Relaxed structures from a DFT study of C at the (11-21)[1-100] symmetric tilt grain boundary in hcp Ru

They can include metastable forms and reference structures, such as a clean host or a free molecule. Learned potentials proposed many of the starting structures, and made any amorphous part.

A slab (CRu160, net moment 0.7 μB), relaxed in r2SCAN with the first 28 atoms held:
161
Lattice="9.3673 0 0 -4.6836 8.9433 0 0 0 37.85" pbc="T T F"
Ru 1.324 0.808 16.659
Ru 6.008 0.808 16.659
Ru -1.018 5.279 16.659
Ru 3.666 5.279 16.659
Ru -0.171 2.824 17.26
Ru 4.512 2.824 17.26
Ru -2.513 7.295 17.26
Ru 2.17 7.295 17.26
Ru 3.639 0.375 17.881
Ru 8.323 0.375 17.881
Ru 1.298 4.847 17.881
Ru 5.981 4.847 17.881
Ru 2.342 2.521 18.608
Ru 7.025 2.521 18.608
Ru 0 6.993 18.608
Ru 4.683 6.993 18.608
Ru 1.017 0.392 19.326
Ru 5.701 0.392 19.326
Ru -1.324 4.863 19.326
Ru 3.359 4.863 19.326
Ru 0.151 2.844 19.934
Ru 4.834 2.844 19.934
Ru -2.191 7.316 19.934
Ru 2.492 7.316 19.934
Ru 3.34 0.829 20.549
Ru 8.024 0.829 20.549
Ru 0.998 5.301 20.549
Ru 5.682 5.301 20.549
Ru 1.37 4.046 6.491
Ru 6.057 4.051 6.497
Ru -0.97 8.52 6.492
Ru 3.714 8.518 6.497
Ru 2.157 1.63 7.057
Ru 6.838 1.639 7.054
Ru -0.185 6.104 7.057
Ru 4.498 6.107 7.053
Ru -0.959 3.682 7.613
Ru 3.733 3.681 7.611
Ru -3.301 8.154 7.615
Ru 1.394 8.153 7.614
Ru -0.181 1.221 8.223
Ru 4.508 1.219 8.224
Ru -2.522 5.692 8.226
Ru 2.164 5.69 8.22
Ru 1.351 3.259 8.921
Ru 6.037 3.26 8.923
Ru -0.991 7.731 8.921
Ru 3.694 7.732 8.922
Ru 2.14 0.817 9.547
Ru 6.824 0.817 9.546
Ru -0.203 5.289 9.547
Ru 4.482 5.289 9.546
Ru -0.977 2.84 10.201
Ru 3.708 2.84 10.199
Ru -3.319 7.312 10.201
Ru 1.366 7.311 10.2
Ru -0.197 0.407 10.841
Ru 4.487 0.406 10.84
Ru -2.539 4.878 10.841
Ru 2.145 4.878 10.841
Ru 1.364 2.434 11.498
Ru 6.047 2.434 11.5
Ru -0.978 6.906 11.499
Ru 3.705 6.905 11.5
Ru -0.194 4.467 12.131
Ru 4.489 4.467 12.13
Ru -2.536 8.939 12.131
Ru 2.148 8.939 12.13
Ru -0.981 2.031 12.767
Ru 3.703 2.031 12.766
Ru -3.323 6.502 12.766
Ru 1.361 6.503 12.766
Ru 2.146 4.062 13.412
Ru 6.83 4.063 13.412
Ru -0.196 8.534 13.412
Ru 4.488 8.534 13.412
Ru 1.364 1.62 14.065
Ru 6.048 1.619 14.065
Ru -0.978 6.091 14.066
Ru 3.706 6.091 14.066
Ru -0.199 3.65 14.716
Ru 4.484 3.651 14.716
Ru -2.541 8.122 14.716
Ru 2.143 8.122 14.716
Ru 3.701 1.198 15.354
Ru 8.385 1.198 15.355
Ru 1.359 5.67 15.354
Ru 6.043 5.67 15.354
Ru 2.177 3.227 15.995
Ru 6.861 3.227 15.995
Ru -0.164 7.698 15.995
Ru 4.519 7.698 15.995
Ru 2.49 3.248 21.214
Ru 7.174 3.248 21.212
Ru 0.148 7.72 21.213
Ru 4.832 7.719 21.212
Ru -1.381 5.694 21.849
Ru 3.304 5.693 21.849
Ru 0.961 1.222 21.852
Ru 5.645 1.222 21.851
Ru 0.177 3.673 22.487
Ru 4.861 3.672 22.488
Ru -2.164 8.145 22.489
Ru 2.52 8.143 22.487
Ru 3.3 1.641 23.143
Ru 7.983 1.64 23.14
Ru 0.957 6.112 23.143
Ru 5.64 6.111 23.141
Ru 2.517 4.079 23.788
Ru 7.202 4.082 23.788
Ru 0.175 8.553 23.789
Ru 4.859 8.552 23.79
Ru 0.956 2.055 24.434
Ru 5.641 2.054 24.436
Ru -1.383 6.524 24.433
Ru 3.299 6.521 24.434
Ru 2.514 0.021 25.075
Ru 7.201 0.024 25.072
Ru 0.174 4.49 25.076
Ru 4.857 4.491 25.078
Ru 3.302 2.457 25.723
Ru 7.983 2.457 25.718
Ru 0.96 6.927 25.713
Ru 5.641 6.928 25.718
Ru 0.178 0.426 26.352
Ru 4.861 0.428 26.354
Ru -2.168 4.894 26.352
Ru 2.52 4.895 26.355
Ru 0.96 2.868 27.015
Ru 5.634 2.869 27.018
Ru -1.387 7.34 27.006
Ru 3.301 7.339 27.001
Ru 2.527 0.836 27.647
Ru 7.196 0.833 27.647
Ru 0.171 5.307 27.649
Ru 4.861 5.29 27.657
Ru -1.383 3.279 28.307
Ru 3.293 3.284 28.317
Ru -3.724 7.757 28.297
Ru 0.951 7.755 28.294
Ru 0.168 1.247 28.934
Ru 4.853 1.241 28.927
Ru -2.188 5.721 28.922
Ru 2.494 5.731 28.913
Ru 0.951 3.693 29.61
Ru 5.665 3.656 29.637
Ru -1.363 8.145 29.61
Ru 3.316 8.152 29.596
Ru 7.279 1.675 30.223
Ru 0.208 6.127 30.22
Ru 4.887 6.138 30.223
Ru 2.48 1.587 30.311
Ru -1.387 4.11 30.798
Ru -3.752 8.534 30.802
Ru 0.973 8.563 30.789
Ru 3.302 4.171 30.853
Ru 4.915 1.938 31.432
Ru 0.151 2.065 31.375
Ru -2.154 6.514 31.36
Ru 2.549 6.561 31.351
C 3.154 2.559 31.866

A slab (CRu160, net moment 4 μB), relaxed in r2SCAN with the first 28 atoms held:
161
Lattice="9.3673 0 0 -4.6836 8.9433 0 0 0 37.85" pbc="T T F"
Ru 1.324 0.808 16.659
Ru 6.008 0.808 16.659
Ru -1.018 5.279 16.659
Ru 3.666 5.279 16.659
Ru -0.171 2.824 17.26
Ru 4.512 2.824 17.26
Ru -2.513 7.295 17.26
Ru 2.17 7.295 17.26
Ru 3.639 0.375 17.881
Ru 8.323 0.375 17.881
Ru 1.298 4.847 17.881
Ru 5.981 4.847 17.881
Ru 2.342 2.521 18.608
Ru 7.025 2.521 18.608
Ru 0 6.993 18.608
Ru 4.683 6.993 18.608
Ru 1.017 0.392 19.326
Ru 5.701 0.392 19.326
Ru -1.324 4.863 19.326
Ru 3.359 4.863 19.326
Ru 0.151 2.844 19.934
Ru 4.834 2.844 19.934
Ru -2.191 7.316 19.934
Ru 2.492 7.316 19.934
Ru 3.34 0.829 20.549
Ru 8.024 0.829 20.549
Ru 0.998 5.301 20.549
Ru 5.682 5.301 20.549
C 2.732 2.992 5.946
Ru 6.103 4.048 6.48
Ru 1.312 4.153 6.485
Ru -0.944 8.504 6.483
Ru 3.735 8.538 6.496
Ru 2.12 1.534 6.992
Ru -0.24 6.14 7.046
Ru 6.826 1.622 7.056
Ru 4.494 6.136 7.051
Ru 3.738 3.649 7.514
Ru -0.965 3.676 7.615
Ru -3.313 8.099 7.622
Ru 1.388 8.139 7.619
Ru -0.186 1.22 8.245
Ru -2.524 5.676 8.249
Ru 4.516 1.185 8.252
Ru 2.167 5.699 8.266
Ru 1.357 3.242 8.893
Ru 6.011 3.261 8.916
Ru -1.001 7.725 8.93
Ru 3.693 7.732 8.926
Ru 6.817 0.815 9.544
Ru -0.194 5.284 9.547
Ru 4.476 5.306 9.549
Ru 2.145 0.816 9.554
Ru -0.975 2.839 10.195
Ru 3.704 2.837 10.178
Ru -3.32 7.309 10.206
Ru 1.365 7.311 10.208
Ru -0.198 0.409 10.84
Ru 4.485 0.407 10.84
Ru -2.542 4.873 10.841
Ru 2.143 4.874 10.834
Ru 1.359 2.439 11.49
Ru 6.045 2.437 11.497
Ru -0.981 6.903 11.503
Ru 3.701 6.906 11.505
Ru -0.196 4.468 12.129
Ru 4.486 4.465 12.125
Ru -2.539 8.94 12.136
Ru 2.146 8.939 12.134
Ru -0.981 2.029 12.766
Ru 3.701 2.03 12.765
Ru -3.325 6.498 12.769
Ru 1.361 6.501 12.766
Ru 2.143 4.06 13.411
Ru 6.829 4.06 13.414
Ru -0.195 8.534 13.413
Ru 4.487 8.533 13.417
Ru 1.363 1.62 14.066
Ru 6.046 1.62 14.065
Ru -0.979 6.09 14.066
Ru 3.705 6.087 14.065
Ru -0.2 3.649 14.714
Ru 4.483 3.649 14.714
Ru -2.543 8.122 14.712
Ru 2.141 8.122 14.715
Ru 3.701 1.199 15.352
Ru 8.383 1.198 15.354
Ru 1.357 5.669 15.356
Ru 6.042 5.669 15.355
Ru 2.177 3.225 15.994
Ru 6.861 3.226 15.996
Ru -0.165 7.697 15.997
Ru 4.519 7.697 15.995
Ru 2.49 3.248 21.212
Ru 7.174 3.248 21.213
Ru 0.148 7.72 21.213
Ru 4.832 7.719 21.213
Ru 0.961 1.221 21.85
Ru 5.645 1.221 21.85
Ru -1.38 5.693 21.85
Ru 3.303 5.693 21.85
Ru 0.177 3.672 22.486
Ru 4.861 3.672 22.486
Ru -2.165 8.144 22.487
Ru 2.519 8.144 22.487
Ru 3.298 1.64 23.141
Ru 7.982 1.64 23.141
Ru 0.956 6.111 23.141
Ru 5.64 6.111 23.141
Ru 2.517 4.081 23.789
Ru 7.201 4.081 23.789
Ru 0.175 8.552 23.789
Ru 4.859 8.552 23.788
Ru 0.957 2.053 24.435
Ru 5.641 2.053 24.435
Ru -1.385 6.525 24.435
Ru 3.299 6.525 24.435
Ru 2.515 0.021 25.076
Ru 7.198 0.021 25.076
Ru 0.173 4.492 25.076
Ru 4.856 4.492 25.076
Ru 3.3 2.456 25.716
Ru 7.984 2.456 25.716
Ru 0.958 6.927 25.716
Ru 5.642 6.927 25.716
Ru 0.176 0.423 26.351
Ru 4.86 0.423 26.351
Ru -2.166 4.895 26.351
Ru 2.518 4.895 26.351
Ru 0.955 2.869 27.009
Ru 5.639 2.869 27.009
Ru -1.387 7.341 27.009
Ru 3.297 7.341 27.009
Ru 2.519 0.831 27.649
Ru 7.203 0.831 27.649
Ru 0.178 5.303 27.649
Ru 4.861 5.303 27.649
Ru -1.389 3.28 28.304
Ru 3.294 3.28 28.304
Ru -3.731 7.751 28.304
Ru 0.952 7.751 28.304
Ru 0.163 1.25 28.926
Ru 4.847 1.25 28.926
Ru -2.179 5.722 28.927
Ru 2.505 5.722 28.927
Ru 0.974 3.682 29.625
Ru 5.657 3.682 29.625
Ru -1.368 8.153 29.625
Ru 3.315 8.153 29.625
Ru 2.541 1.672 30.236
Ru 7.225 1.673 30.236
Ru 0.199 6.144 30.236
Ru 4.883 6.144 30.236
Ru -1.375 4.099 30.796
Ru 3.308 4.099 30.795
Ru -3.718 8.571 30.795
Ru 0.966 8.571 30.795
Ru 0.185 2.038 31.351
Ru 4.868 2.038 31.351
Ru -2.157 6.51 31.352
Ru 2.527 6.51 31.351

A slab (CRu159, net moment 3.9 μB), relaxed in r2SCAN with the first 28 atoms held:
160
Lattice="9.3673 0 0 -4.6836 8.9433 0 0 0 37.85" pbc="T T F"
Ru 1.324 0.808 16.659
Ru 6.008 0.808 16.659
Ru -1.018 5.279 16.659
Ru 3.666 5.279 16.659
Ru -0.171 2.824 17.26
Ru 4.512 2.824 17.26
Ru -2.513 7.295 17.26
Ru 2.17 7.295 17.26
Ru 3.639 0.375 17.881
Ru 8.323 0.375 17.881
Ru 1.298 4.847 17.881
Ru 5.981 4.847 17.881
Ru 2.342 2.521 18.608
Ru 7.025 2.521 18.608
Ru 0 6.993 18.608
Ru 4.683 6.993 18.608
Ru 1.017 0.392 19.326
Ru 5.701 0.392 19.326
Ru -1.324 4.863 19.326
Ru 3.359 4.863 19.326
Ru 0.151 2.844 19.934
Ru 4.834 2.844 19.934
Ru -2.191 7.316 19.934
Ru 2.492 7.316 19.934
Ru 3.34 0.829 20.549
Ru 8.024 0.829 20.549
Ru 0.998 5.301 20.549
Ru 5.682 5.301 20.549
Ru 1.373 4.047 6.498
Ru 6.057 4.047 6.498
Ru -0.969 8.519 6.498
Ru 3.715 8.519 6.498
Ru 2.156 1.637 7.054
Ru 6.84 1.637 7.053
Ru -0.186 6.109 7.054
Ru 4.498 6.109 7.054
Ru -0.954 3.683 7.613
Ru 3.73 3.682 7.613
Ru -3.296 8.154 7.613
Ru 1.388 8.154 7.613
Ru -0.179 1.22 8.224
Ru 4.505 1.22 8.223
Ru -2.521 5.691 8.224
Ru 2.163 5.691 8.224
Ru 1.352 3.259 8.922
Ru 6.036 3.259 8.922
Ru -0.989 7.731 8.922
Ru 3.694 7.731 8.922
Ru 2.14 0.817 9.546
Ru 6.824 0.817 9.546
Ru -0.201 5.289 9.546
Ru 4.482 5.289 9.546
Ru -0.976 2.84 10.2
Ru 3.708 2.84 10.2
Ru -3.318 7.312 10.2
Ru 1.366 7.312 10.2
Ru -0.197 0.406 10.841
Ru 4.486 0.406 10.841
Ru -2.539 4.878 10.841
Ru 2.144 4.878 10.841
Ru 1.364 2.434 11.5
Ru 6.047 2.434 11.5
Ru -0.978 6.905 11.5
Ru 3.705 6.905 11.5
Ru -0.194 4.467 12.13
Ru 4.49 4.467 12.131
Ru -2.536 8.939 12.13
Ru 2.148 8.939 12.13
Ru -0.981 2.031 12.766
Ru 3.703 2.031 12.767
Ru -3.322 6.503 12.767
Ru 1.361 6.503 12.766
Ru 2.146 4.063 13.412
Ru 6.83 4.063 13.412
Ru -0.196 8.534 13.412
Ru 4.488 8.534 13.412
Ru 1.364 1.619 14.066
Ru 6.048 1.619 14.065
Ru -0.978 6.091 14.066
Ru 3.706 6.091 14.066
Ru -0.199 3.651 14.716
Ru 4.484 3.651 14.716
Ru -2.541 8.122 14.716
Ru 2.143 8.122 14.716
Ru 3.701 1.198 15.355
Ru 8.385 1.198 15.355
Ru 1.359 5.67 15.355
Ru 6.043 5.67 15.355
Ru 2.178 3.226 15.995
Ru 6.861 3.226 15.995
Ru -0.164 7.698 15.995
Ru 4.519 7.698 15.995
Ru 2.49 3.248 21.213
Ru 7.174 3.248 21.212
Ru 0.148 7.72 21.212
Ru 4.831 7.718 21.209
Ru 0.962 1.222 21.85
Ru 5.646 1.221 21.849
Ru 3.303 5.693 21.849
Ru -1.381 5.694 21.85
Ru 0.177 3.672 22.489
Ru 4.86 3.671 22.486
Ru -2.164 8.144 22.487
Ru 2.52 8.143 22.487
Ru 3.298 1.639 23.143
Ru 7.981 1.641 23.141
Ru 0.957 6.112 23.141
Ru 5.639 6.113 23.142
Ru 2.517 4.083 23.789
Ru 7.201 4.081 23.788
Ru 0.175 8.553 23.791
Ru 4.859 8.555 23.792
Ru 0.96 2.056 24.437
Ru 5.643 2.053 24.434
Ru -1.384 6.524 24.437
Ru 3.299 6.523 24.436
Ru 2.518 0.02 25.08
Ru 7.197 0.017 25.071
Ru 0.174 4.494 25.078
Ru 4.853 4.492 25.076
Ru 3.298 2.457 25.717
Ru 7.987 2.456 25.71
Ru 0.956 6.929 25.72
Ru 5.644 6.926 25.711
Ru 0.184 0.416 26.338
Ru -2.169 4.895 26.349
Ru 4.854 0.425 26.352
Ru 2.518 4.896 26.355
Ru 0.959 2.871 27.007
Ru 5.636 2.875 27.006
Ru -1.388 7.33 27.015
Ru 3.295 7.335 27.003
Ru 2.53 0.834 27.645
Ru 7.198 0.835 27.644
Ru 0.182 5.292 27.67
Ru 4.86 5.31 27.654
Ru -1.403 3.293 28.279
Ru 3.307 3.281 28.312
Ru 0.947 7.743 28.309
Ru -3.733 7.759 28.319
Ru 0.121 1.244 28.873
Ru 4.9 1.251 28.948
Ru -2.172 5.705 28.94
Ru 2.483 5.712 28.931
Ru 5.65 3.694 29.615
Ru 3.293 8.14 29.59
Ru -1.368 8.16 29.626
Ru 0.936 3.635 29.729
Ru 7.203 1.662 30.187
Ru 0.19 6.128 30.244
Ru 4.895 6.158 30.243
Ru 2.607 1.686 30.256
C 0.648 1.803 30.726
Ru -1.402 4.1 30.768
Ru 3.343 4.144 30.797
Ru 0.95 8.545 30.809
Ru -3.753 8.66 30.788
Ru -2.184 6.534 31.346
Ru 4.877 2.044 31.365
Ru 2.55 6.545 31.361

A slab (Ru160, net moment 2.2 μB), relaxed in r2SCAN with the first 28 atoms held:
160
Lattice="9.3673 0 0 -4.6836 8.9433 0 0 0 37.85" pbc="T T F"
Ru 1.324 0.808 16.659
Ru 6.008 0.808 16.659
Ru -1.018 5.279 16.659
Ru 3.666 5.279 16.659
Ru -0.171 2.824 17.26
Ru 4.512 2.824 17.26
Ru -2.513 7.295 17.26
Ru 2.17 7.295 17.26
Ru 3.639 0.375 17.881
Ru 8.323 0.375 17.881
Ru 1.298 4.847 17.881
Ru 5.981 4.847 17.881
Ru 2.342 2.521 18.608
Ru 7.025 2.521 18.608
Ru 0 6.993 18.608
Ru 4.683 6.993 18.608
Ru 1.017 0.392 19.326
Ru 5.701 0.392 19.326
Ru -1.324 4.863 19.326
Ru 3.359 4.863 19.326
Ru 0.151 2.844 19.934
Ru 4.834 2.844 19.934
Ru -2.191 7.316 19.934
Ru 2.492 7.316 19.934
Ru 3.34 0.829 20.549
Ru 8.024 0.829 20.549
Ru 0.998 5.301 20.549
Ru 5.682 5.301 20.549
Ru 1.373 4.047 6.498
Ru 6.057 4.047 6.498
Ru -0.969 8.519 6.498
Ru 3.715 8.519 6.498
Ru 2.156 1.637 7.053
Ru 6.84 1.637 7.053
Ru -0.186 6.109 7.053
Ru 4.498 6.109 7.053
Ru -0.954 3.683 7.613
Ru 3.73 3.683 7.613
Ru -3.296 8.154 7.613
Ru 1.388 8.154 7.613
Ru -0.179 1.22 8.223
Ru 4.504 1.22 8.223
Ru -2.521 5.691 8.223
Ru 2.163 5.691 8.223
Ru 1.352 3.259 8.922
Ru 6.036 3.259 8.922
Ru -0.99 7.731 8.922
Ru 3.694 7.731 8.922
Ru 2.14 0.817 9.546
Ru 6.824 0.817 9.546
Ru -0.201 5.289 9.546
Ru 4.482 5.289 9.546
Ru -0.976 2.84 10.2
Ru 3.707 2.84 10.2
Ru -3.318 7.312 10.2
Ru 1.366 7.312 10.2
Ru -0.197 0.406 10.841
Ru 4.486 0.406 10.841
Ru -2.539 4.878 10.841
Ru 2.144 4.878 10.841
Ru 1.363 2.434 11.5
Ru 6.047 2.434 11.5
Ru -0.978 6.905 11.5
Ru 3.705 6.905 11.5
Ru -0.194 4.467 12.13
Ru 4.49 4.467 12.13
Ru -2.536 8.939 12.13
Ru 2.148 8.939 12.13
Ru -0.981 2.031 12.766
Ru 3.703 2.031 12.766
Ru -3.323 6.503 12.767
Ru 1.361 6.503 12.766
Ru 2.146 4.063 13.412
Ru 6.83 4.063 13.412
Ru -0.196 8.534 13.412
Ru 4.488 8.534 13.412
Ru 1.364 1.619 14.065
Ru 6.048 1.619 14.065
Ru -0.978 6.091 14.065
Ru 3.706 6.091 14.065
Ru -0.199 3.651 14.716
Ru 4.484 3.651 14.716
Ru -2.541 8.122 14.716
Ru 2.142 8.122 14.716
Ru 3.701 1.198 15.355
Ru 8.385 1.198 15.355
Ru 1.359 5.67 15.355
Ru 6.043 5.67 15.355
Ru 2.178 3.226 15.995
Ru 6.861 3.226 15.995
Ru -0.164 7.698 15.995
Ru 4.519 7.698 15.995
Ru 2.49 3.248 21.212
Ru 7.174 3.248 21.212
Ru 0.148 7.719 21.212
Ru 4.832 7.719 21.212
Ru 0.962 1.221 21.85
Ru 5.645 1.221 21.85
Ru -1.38 5.693 21.85
Ru 3.304 5.693 21.85
Ru 0.177 3.672 22.487
Ru 4.861 3.672 22.487
Ru -2.165 8.143 22.487
Ru 2.519 8.143 22.487
Ru 3.299 1.64 23.141
Ru 7.982 1.64 23.141
Ru 0.957 6.112 23.141
Ru 5.641 6.111 23.141
Ru 2.517 4.081 23.789
Ru 7.201 4.081 23.789
Ru 0.176 8.552 23.789
Ru 4.859 8.552 23.789
Ru 0.958 2.053 24.435
Ru 5.641 2.053 24.435
Ru -1.384 6.524 24.435
Ru 3.299 6.524 24.435
Ru 2.515 0.02 25.076
Ru 7.199 0.02 25.076
Ru 0.173 4.492 25.076
Ru 4.857 4.492 25.076
Ru 3.3 2.455 25.716
Ru 7.984 2.455 25.716
Ru 0.959 6.927 25.716
Ru 5.642 6.927 25.716
Ru 0.177 0.423 26.352
Ru 4.86 0.423 26.352
Ru -2.165 4.895 26.352
Ru 2.518 4.895 26.352
Ru 0.956 2.869 27.008
Ru 5.639 2.869 27.008
Ru -1.386 7.341 27.009
Ru 3.298 7.341 27.008
Ru 2.52 0.83 27.65
Ru 7.203 0.83 27.65
Ru 4.861 5.302 27.65
Ru 0.178 5.302 27.65
Ru -1.389 3.279 28.304
Ru 3.295 3.279 28.304
Ru -3.731 7.75 28.304
Ru 0.953 7.75 28.304
Ru 4.848 1.25 28.926
Ru 0.164 1.25 28.926
Ru -2.178 5.722 28.926
Ru 2.506 5.722 28.927
Ru 0.976 3.681 29.624
Ru 5.659 3.681 29.623
Ru -1.366 8.153 29.624
Ru 3.318 8.153 29.623
Ru 2.541 1.671 30.234
Ru 7.224 1.671 30.234
Ru 0.198 6.142 30.235
Ru 4.882 6.142 30.235
Ru -1.375 4.094 30.792
Ru 3.309 4.094 30.793
Ru -3.717 8.565 30.793
Ru 0.967 8.564 30.793
Ru 0.182 2.039 31.359
Ru 4.866 2.039 31.358
Ru -2.159 6.512 31.359
Ru 2.526 6.514 31.359

A slab (CRu159, net moment 1.1 μB), relaxed in r2SCAN with the first 28 atoms held:
160
Lattice="9.3673 0 0 -4.6836 8.9433 0 0 0 37.85" pbc="T T F"
Ru 1.324 0.808 16.659
Ru 6.008 0.808 16.659
Ru -1.018 5.279 16.659
Ru 3.666 5.279 16.659
Ru -0.171 2.824 17.26
Ru 4.512 2.824 17.26
Ru -2.513 7.295 17.26
Ru 2.17 7.295 17.26
Ru 3.639 0.375 17.881
Ru 8.323 0.375 17.881
Ru 1.298 4.847 17.881
Ru 5.981 4.847 17.881
Ru 2.342 2.521 18.608
Ru 7.025 2.521 18.608
Ru 0 6.993 18.608
Ru 4.683 6.993 18.608
Ru 1.017 0.392 19.326
Ru 5.701 0.392 19.326
Ru -1.324 4.863 19.326
Ru 3.359 4.863 19.326
Ru 0.151 2.844 19.934
Ru 4.834 2.844 19.934
Ru -2.191 7.316 19.934
Ru 2.492 7.316 19.934
Ru 3.34 0.829 20.549
Ru 8.024 0.829 20.549
Ru 0.998 5.301 20.549
Ru 5.682 5.301 20.549
Ru 1.371 4.048 6.491
Ru 6.055 4.048 6.491
Ru -0.97 8.52 6.491
Ru 3.713 8.52 6.491
Ru 2.156 1.632 7.057
Ru 6.84 1.631 7.057
Ru -0.186 6.103 7.057
Ru 4.498 6.103 7.057
Ru -0.954 3.68 7.615
Ru 3.73 3.68 7.615
Ru -3.296 8.152 7.615
Ru 1.388 8.152 7.615
Ru -0.177 1.22 8.223
Ru 4.507 1.22 8.223
Ru -2.519 5.691 8.223
Ru 2.165 5.691 8.223
Ru 1.351 3.26 8.921
Ru 6.035 3.26 8.921
Ru -0.991 7.732 8.921
Ru 3.693 7.732 8.921
Ru 2.139 0.818 9.547
Ru 6.823 0.818 9.547
Ru -0.202 5.289 9.547
Ru 4.481 5.289 9.547
Ru -0.976 2.84 10.2
Ru 3.707 2.84 10.2
Ru -3.318 7.312 10.2
Ru 1.366 7.312 10.2
Ru -0.197 0.406 10.841
Ru 4.487 0.406 10.841
Ru -2.538 4.878 10.841
Ru 2.145 4.878 10.841
Ru 1.364 2.434 11.499
Ru 6.047 2.434 11.499
Ru -0.978 6.906 11.499
Ru 3.706 6.906 11.499
Ru -0.194 4.467 12.131
Ru 4.49 4.467 12.131
Ru -2.536 8.939 12.131
Ru 2.148 8.939 12.131
Ru -0.981 2.031 12.766
Ru 3.703 2.031 12.766
Ru -3.322 6.503 12.766
Ru 1.361 6.503 12.766
Ru 2.146 4.063 13.412
Ru 6.83 4.062 13.412
Ru -0.196 8.534 13.412
Ru 4.488 8.534 13.412
Ru 1.364 1.619 14.065
Ru 6.048 1.619 14.066
Ru -0.978 6.091 14.065
Ru 3.706 6.091 14.065
Ru -0.199 3.65 14.716
Ru 4.484 3.651 14.716
Ru -2.541 8.122 14.716
Ru 2.143 8.122 14.716
Ru 3.701 1.198 15.355
Ru 8.385 1.198 15.354
Ru 1.359 5.67 15.355
Ru 6.043 5.67 15.354
Ru 2.177 3.226 15.995
Ru 6.861 3.226 15.995
Ru -0.164 7.698 15.995
Ru 4.519 7.698 15.995
Ru 2.49 3.248 21.213
Ru 7.174 3.247 21.212
Ru 0.147 7.719 21.211
Ru 4.832 7.719 21.212
Ru -1.381 5.693 21.848
Ru 3.303 5.693 21.85
Ru 0.961 1.221 21.851
Ru 5.646 1.222 21.851
Ru 0.176 3.671 22.486
Ru 4.861 3.672 22.488
Ru -2.163 8.145 22.489
Ru 2.519 8.144 22.49
Ru 3.3 1.64 23.143
Ru 7.983 1.64 23.141
Ru 0.956 6.112 23.142
Ru 5.642 6.112 23.139
Ru 2.517 4.08 23.787
Ru 7.2 4.081 23.786
Ru 0.174 8.555 23.79
Ru 4.858 8.551 23.792
Ru 0.959 2.053 24.433
Ru 5.64 2.05 24.44
Ru -1.383 6.523 24.435
Ru 3.3 6.522 24.435
Ru 2.514 0.019 25.07
Ru 7.202 0.021 25.075
Ru 0.173 4.49 25.076
Ru 4.858 4.492 25.073
Ru 3.303 2.459 25.711
Ru 7.983 2.453 25.712
Ru 0.958 6.932 25.712
Ru 5.641 6.929 25.718
Ru 2.517 4.896 26.349
Ru 0.174 0.425 26.352
Ru 4.859 0.433 26.376
Ru -2.166 4.888 26.351
Ru 0.951 2.867 27.025
Ru 5.635 2.874 27.019
Ru -1.387 7.337 26.999
Ru 3.3 7.33 27.007
Ru 2.522 0.841 27.639
Ru 0.178 5.312 27.647
Ru 7.214 0.834 27.657
Ru 4.861 5.295 27.66
Ru -1.37 3.283 28.289
Ru 3.302 3.271 28.294
Ru -3.735 7.748 28.303
Ru 0.948 7.764 28.311
Ru 4.833 1.261 28.943
Ru -2.186 5.723 28.913
Ru 2.51 5.714 28.925
Ru 0.148 1.24 28.978
Ru 0.943 3.705 29.587
Ru 5.644 3.694 29.632
Ru -1.374 8.138 29.602
Ru 3.319 8.146 29.611
Ru 2.53 1.58 30.183
Ru 7.209 1.696 30.175
Ru 0.187 6.138 30.231
Ru 4.889 6.13 30.237
Ru -1.406 4.106 30.778
Ru 3.291 4.136 30.763
Ru -3.745 8.52 30.823
Ru 0.96 8.549 30.77
Ru 0.209 1.979 31.44
C 1.83 3.019 31.425
Ru -2.148 6.509 31.362
Ru 2.527 6.568 31.36
